Relaxed crystal structures

BiAlO2 (P63/mmc), relaxed in r2SCAN:
{"group": "P6_3/mmc", "cell": {"a": 3.064, "c": 13.396}, "sites": [["Bi", "2c", "1/3", "2/3", 0.25], ["Al", "2a", 0, 0, 0], ["O", "4f", "1/3", "2/3", 0.069]]}

GaSbO2 (P63/mmc), no spin, relaxed in r2SCAN:
{"group": "P6_3/mmc", "cell": {"a": 3.089, "c": 13.167}, "sites": [["Ga", "2a", 0, 0, 0], ["Sb", "2c", "1/3", "2/3", 0.25], ["O", "4f", "1/3", "2/3", 0.075]]}

BiInO2 (P63/mmc), relaxed in PBEsol:
{"group": "P6_3/mmc", "cell": {"a": 3.339, "c": 13.796}, "sites": [["Bi", "2c", "1/3", "2/3", 0.25], ["In", "2a", 0, 0, 0], ["O", "4f", "1/3", "2/3", 0.0783]]}
